Relaxed point defects in Na2N3C2B5 (C2221)

Each is one defect in a periodic cell, named by the atoms that it adds and removes. Nearby atoms may have rearranged, and its site needn't be the most stable one. Unless it was free, the lattice is the bulk crystal's, which may come from another functional.

One N vacancy (B50C20N29Na20, net moment 1 μB), relaxed in r2SCAN:
119
Lattice="-6.4903 -2.2457 -8.9631 0 -4.4913 -17.9262 -12.9805 -13.4739 -8.9631" pbc="T T T"
C -18.168 -19.426 -33.756
Na -15.87 -17.95 -31.367
C -14.298 -14.185 -29.3
B -14.275 -17.159 -29.202
B -12.981 -14.953 -29.171
B -16.855 -17.192 -29.052
N -15.578 -16.433 -29.146
B -11.687 -12.668 -29.094
Na -13.25 -17.825 -26.889
Na -16.584 -15.702 -26.886
Na -13.234 -13.51 -26.924
B -18.184 -16.536 -24.692
N -10.354 -15.024 -24.669
B -14.32 -14.335 -24.702
C -11.68 -12.821 -24.713
B -12.98 -12.023 -24.651
B -10.369 -12.028 -24.687
N -10.385 -10.532 -24.655
N -6.49 -8.237 -24.652
N -16.886 -17.263 -24.634
B -15.625 -16.498 -24.565
B -12.98 -16.33 -24.649
N -15.607 -15.024 -24.629
B -11.64 -14.334 -24.601
N -9.082 -12.765 -24.635
B -9.104 -9.748 -24.59
B -7.769 -7.496 -24.586
C -14.283 -17.18 -24.504
C -7.804 -10.506 -24.533
Na -12.724 -13.51 -22.379
Na -9.343 -11.22 -22.407
Na -6.22 -6.598 -22.409
C -14.295 -14.186 -20.271
C -7.807 -7.447 -20.296
B -15.597 -14.948 -20.22
N -16.874 -14.189 -20.178
B -14.274 -12.668 -20.21
B -9.107 -12.701 -20.242
N -12.98 -11.942 -20.155
N -10.384 -11.943 -20.157
B -7.783 -10.422 -20.244
N -9.087 -9.697 -20.185
N -6.49 -9.695 -20.185
B -9.107 -8.211 -20.227
B -6.49 -8.215 -20.178
B -2.617 -5.965 -20.221
B -12.979 -14.953 -20.132
B -11.687 -12.668 -20.093
B -10.363 -10.457 -20.111
B -3.873 -8.211 -20.106
B -5.197 -5.931 -20.093
N -6.491 -5.204 -20.138
N -3.894 -5.205 -20.144
C -11.664 -14.185 -19.997
C -11.664 -9.693 -20.037
C -5.174 -7.448 -20.037
Na -13.235 -13.471 -17.918
Na -10.13 -8.976 -17.939
Na -6.752 -6.751 -17.927
Na -3.634 -6.727 -17.924
B -16.825 -14.253 -15.765
C -11.673 -12.771 -15.803
B -10.365 -7.502 -15.752
C -5.174 -6.044 -15.797
N -15.565 -15.017 -15.691
N -12.98 -15.02 -15.678
B -12.98 -11.995 -15.682
B -10.385 -12.002 -15.738
N -12.98 -10.511 -15.691
N -10.388 -10.519 -15.709
B -11.689 -9.782 -15.749
B -9.102 -9.783 -15.656
N -9.085 -8.287 -15.684
N -6.49 -8.298 -15.685
B -5.198 -7.563 -15.731
N -2.587 -6.002 -15.664
B -6.49 -5.274 -15.68
B -3.878 -5.271 -15.725
B -14.266 -14.29 -15.63
C -14.288 -12.77 -15.557
B -15.576 -12.002 -15.633
C -7.79 -10.576 -15.628
B -7.782 -7.563 -15.636
C -7.807 -6.044 -15.565
Na -9.297 -11.284 -13.463
Na -12.711 -8.965 -13.458
Na -12.728 -13.483 -13.441
Na -9.346 -6.73 -13.443
Na -6.227 -6.744 -13.436
Na -2.846 -4.498 -13.428
B -9.107 -8.211 -11.261
C -7.806 -7.448 -11.33
B -7.784 -5.93 -11.256
B -11.687 -12.667 -11.168
N -12.981 -11.941 -11.238
B -10.364 -10.457 -11.171
N -9.087 -9.697 -11.216
B -6.49 -8.216 -11.199
N -10.384 -7.451 -11.199
N -9.087 -5.205 -11.208
N -6.491 -5.203 -11.197
N -3.894 -5.205 -11.191
B -6.492 -3.723 -11.195
B -1.294 -3.685 -11.245
N -2.597 -2.96 -11.204
C -11.665 -9.695 -11.112
B -5.198 -5.93 -11.146
B -3.875 -3.719 -11.142
C -5.175 -2.955 -11.076
Na -10.17 -9.043 -8.957
Na -6.761 -6.724 -8.971
Na -3.643 -2.255 -8.975
C -5.176 -6.014 -6.858
B -5.211 -3.005 -6.787
B -7.781 -7.536 -6.673
B -6.49 -5.235 -6.731
N -3.903 -3.756 -6.745
B -2.612 -3.025 -6.676
C -1.318 -0.711 -2.368
